Relaxed crystal structures

Fe6AlGe (R-3m), relaxed in r2SCAN:
{"group": "R-3m", "cell": {"a": 4.088, "c": 19.905}, "sites": [["Al", "3a", 0, 0, 0], ["Ge", "3b", 0, 0, 0.5], ["Fe", "6c", 0, 0, 0.1256], ["Fe", "6c", 0, 0, 0.2511], ["Fe", "6c", 0, 0, 0.3758]]}
